Relaxed crystal structures

BiCu3O2(SeO3)2Cl (Pmmn), relaxed in r2SCAN+rVV10:
{"group": "Pmmn", "origin": 2, "cell": {"a": 6.295, "b": 9.625, "c": 7.19}, "sites": [["Bi", "2a", 0.25, 0.25, 0.2478], ["Cu", "2a", 0.25, 0.25, 0.7927], ["Cu", "4c", 0, 0, 0], ["Se", "4e", 0.25, 0.5565, 0.6053], ["Cl", "2b", 0.25, 0.75, 0.1437], ["O", "4e", 0.25, 0.1134, 0.9901], ["O", "4e", 0.25, 0.1184, 0.5863], ["O", "8g", 0.0391, 0.5823, 0.7521]]}

CuCr2Se3Cl (R-3m), relaxed in r2SCAN+rVV10:
{"group": "R-3m", "cell": {"a": 7.355, "c": 18.089}, "sites": [["Cu", "6c", 0, 0, 0.1035], ["Cr", "3b", 0, 0, 0.5], ["Cr", "9e", 0.5, 0, 0], ["Cl", "6c", 0, 0, 0.2624], ["Se", "18h", 0.1783, 0.8217, 0.0808]]}

Cu2NiSnSe4 (C2), relaxed in r2SCAN+rVV10:
{"group": "C2", "cell": {"a": 12.4, "b": 5.499, "c": 5.68, "beta": 115.21}, "sites": [["Cu", "4c", 0.2461, 0, 0.2372], ["Ni", "2a", 0, 0.5393, 0], ["Sn", "2b", 0, 0.0175, 0.5], ["Se", "4c", 0.1283, 0.2764, 0.9047], ["Se", "4c", 0.1363, 0.7323, 0.3825]]}

CuAlCr2Se4 (I-4), relaxed in r2SCAN+rVV10:
{"group": "I-4", "cell": {"a": 5.731, "c": 11.027}, "sites": [["Cr", "2a", 0, 0, 0], ["Cr", "2c", 0, 0.5, 0.25], ["Cu", "2b", 0, 0, 0.5], ["Al", "2d", 0, 0.5, 0.75], ["Se", "8g", 0.2661, 0.2487, 0.1247]]}

CuVSe2 (I-42d), relaxed in r2SCAN+rVV10:
{"group": "I-42d", "cell": {"a": 5.533, "c": 11.318}, "sites": [["Cu", "4a", 0, 0, 0], ["V", "4b", 0, 0, 0.5], ["Se", "8d", 0.2447, 0.25, 0.125]]}

Cu3MnSe4 (P-43m), relaxed in r2SCAN+rVV10:
{"group": "P-43m", "cell": {"a": 5.506}, "sites": [["Mn", "1a", 0, 0, 0], ["Cu", "3d", 0.5, 0, 0], ["Se", "4e", 0.2503, 0.2503, 0.2503]]}

Cu3MnSeS3 (R3m), relaxed in r2SCAN+rVV10:
{"group": "R3m", "cell": {"a": 7.725, "c": 9.176}, "sites": [["Mn", "3a", 0, 0, 0], ["Cu", "9b", 0.8303, 0.1697, 0.1636], ["Se", "3a", 0, 0, 0.2533], ["S", "9b", 0.8462, 0.1538, 0.9186]]}

CuZnMnVSe4 (I-4), relaxed in r2SCAN+rVV10:
{"group": "I-4", "cell": {"a": 5.661, "c": 11.324}, "sites": [["V", "2a", 0, 0, 0], ["Mn", "2c", 0, 0.5, 0.25], ["Cu", "2b", 0, 0, 0.5], ["Zn", "2d", 0, 0.5, 0.75], ["Se", "8g", 0.2576, 0.2476, 0.1214]]}

CuZnAlCrSe4 (C2), relaxed in r2SCAN+rVV10:
{"group": "C2", "cell": {"a": 7.791, "b": 11.714, "c": 5.316, "beta": 132.79}, "sites": [["Cu", "2a", 0, 0, 0], ["Zn", "2b", 0, 0.2567, 0.5], ["Al", "2b", 0, 0.7447, 0.5], ["Cr", "2a", 0, 0.5002, 0], ["Se", "4c", 0.2332, 0.8722, 0.9794], ["Se", "4c", 0.2408, 0.1273, 0.4869]]}

CuSeO3 (Pnma), relaxed in r2SCAN+rVV10:
{"group": "Pnma", "cell": {"a": 5.994, "b": 7.226, "c": 5.284}, "sites": [["Cu", "4b", 0, 0, 0.5], ["Se", "4c", 0.0397, 0.25, 0.002], ["O", "4c", 0.0676, 0.25, 0.3327], ["O", "8d", 0.203, 0.0688, 0.9073]]}

CuV3Se5 (P1), relaxed in r2SCAN+rVV10:
{"group": "P1", "cell": {"a": 6.848, "b": 6.736, "c": 5.528, "alpha": 65.08, "beta": 66.1, "gamma": 79.98}, "sites": [["Cu", "1a", 0.6, 0.8, 0.8], ["V", "1a", 0.1992, 0.5994, 0.5683], ["V", "1a", 0.8017, 0.3953, 0.3565], ["V", "1a", 0.4024, 0.1923, 0.1888], ["Se", "1a", 0.2904, 0.9086, 0.12], ["Se", "1a", 0.9123, 0.7106, 0.9181], ["Se", "1a", 0.5064, 0.5043, 0.7197], ["Se", "1a", 0.0913, 0.2864, 0.5396], ["Se", "1a", 0.7091, 0.0837, 0.3222]]}

CuCrZrSe4 (P4122), relaxed in r2SCAN+rVV10:
{"group": "P4_122", "cell": {"a": 7.53, "c": 10.645}, "sites": [["Zr", "4a", 0, 0.2571, 0], ["Cr", "4b", 0.5, 0.2517, 0], ["Cu", "4c", 0.2585, 0.2585, 0.375], ["Se", "8d", 0.9917, 0.7414, 0.248], ["Se", "8d", 0.5075, 0.2631, 0.239]]}

AgCuV2Se4 (I-4), relaxed in r2SCAN+rVV10:
{"group": "I-4", "cell": {"a": 5.668, "c": 11.49}, "sites": [["V", "2a", 0, 0, 0], ["V", "2c", 0, 0.5, 0.25], ["Cu", "2b", 0, 0, 0.5], ["Ag", "2d", 0, 0.5, 0.75], ["Se", "8g", 0.2376, 0.2665, 0.1175]]}
